Relaxed structures: P-31m Ta2N(10-10) on Pnnm FeP2(010)

1 cell of Ta2N(10-10) on 2 of FeP2(010), with [0001] along [100]; the film is strained by +2.7% and −0.1% in the plane and −0.9% along its normal. The learned potential PET-MAD placed the film on the substrate, for up to three pairs of terminations. DFT then relaxed up to 6 Å on each side of the interface, with the rest of the substrate held and the rest of the film rigid, and the same atoms of each slab alone.

The interface (16 Fe, 9 N, 32 P and 18 Ta atoms), relaxed in r2SCAN+rVV10:
75
Lattice="0 4.9182 0 -5.4215 0 0 0 0 48" pbc="T T F"
P -5.42 4.105 6.654
P -2.709 4.105 6.654
Fe -4.067 2.541 7.489
Fe -1.356 2.541 7.489
P -5.421 0.899 8.101
P -2.71 0.899 8.101
P -4.066 3.309 9.472
P -1.356 3.309 9.472
Fe -5.421 0.005 10.187
Fe -2.71 0.005 10.187
P -4.065 1.607 10.916
P -1.354 1.607 10.916
P -2.711 4.078 12.243
P 0 4.078 12.243
Fe -4.066 2.459 12.977
Fe -1.355 2.459 12.977
P -2.711 0.84 13.712
P 0 0.84 13.712
P -4.066 3.299 15.053
P -1.355 3.299 15.053
Fe -2.711 0 15.788
Fe 0 0 15.788
P -4.066 1.619 16.522
P -1.355 1.619 16.522
P -2.711 4.078 17.864
P 0 4.078 17.864
Fe -4.066 2.459 18.598
Fe -1.355 2.459 18.598
P -2.711 0.84 19.333
P 0 0.84 19.333
P -4.066 3.299 20.674
P -1.355 3.299 20.674
Fe -2.711 0 21.409
Fe 0 0 21.409
P -4.066 1.619 22.143
P -1.355 1.619 22.143
P -5.411 4.068 23.488
P -2.719 4.063 23.46
Fe -4.07 2.438 24.245
Fe -1.353 2.465 24.194
P -2.713 0.826 24.926
P -5.418 0.835 24.965
P -1.367 3.391 26.202
P -4.055 3.323 26.411
Fe -2.712 0.02 26.954
Fe -0.059 0.023 27.06
P -1.337 1.693 27.487
P -4.03 1.514 27.88
Ta -3.883 3.593 29.263
N -0.243 4.6 29.374
Ta -2.098 0.789 29.514
Ta -4.766 1.013 30.807
N -2.953 2.245 30.793
Ta -1.11 3.378 30.808
Ta -3.821 3.433 32.311
N -0.23 4.657 32.329
Ta -2.041 1.006 32.38
Ta -4.751 0.982 33.853
Ta -1.115 3.427 33.86
N -2.939 4.652 33.864
Ta -2.023 0.995 35.366
N -0.222 2.2 35.367
Ta -3.848 3.405 35.371
Ta -4.75 0.97 36.874
Ta -1.12 3.427 36.871
N -2.934 4.658 36.867
Ta -2.048 0.979 38.385
Ta -3.824 3.418 38.384
N -0.224 4.658 38.401
Ta -4.715 1.009 39.91
Ta -1.151 3.386 39.904
N -2.931 2.199 39.981
Ta -1.972 0.751 41.258
Ta -3.895 3.646 41.25
N -0.226 4.654 41.394

The strained slab of P-31m Ta2N(10-10) alone (9 N and 18 Ta atoms), relaxed in r2SCAN+rVV10:
27
Lattice="0 4.9182 0 -5.4215 0 0 0 0 25.6" pbc="T T F"
N -0.18 4.671 6.824
Ta -1.899 0.808 6.922
Ta -3.884 3.615 6.922
Ta -4.687 1.03 8.232
N -2.891 2.212 8.184
Ta -1.096 3.394 8.232
Ta -2.004 0.987 9.753
Ta -3.779 3.436 9.754
N -0.181 4.671 9.778
Ta -4.709 0.988 11.288
Ta -1.074 3.436 11.288
N -2.892 4.67 11.302
Ta -1.98 1.008 12.798
N -0.179 2.213 12.799
Ta -3.805 3.417 12.803
Ta -4.707 0.982 14.306
Ta -1.077 3.439 14.303
N -2.891 4.67 14.299
Ta -2.005 0.992 15.816
Ta -3.781 3.431 15.816
N -0.181 4.671 15.833
Ta -4.672 1.021 17.342
Ta -1.108 3.399 17.336
N -2.889 2.212 17.413
Ta -1.929 0.764 18.689
Ta -3.852 3.658 18.682
N -0.183 4.667 18.826
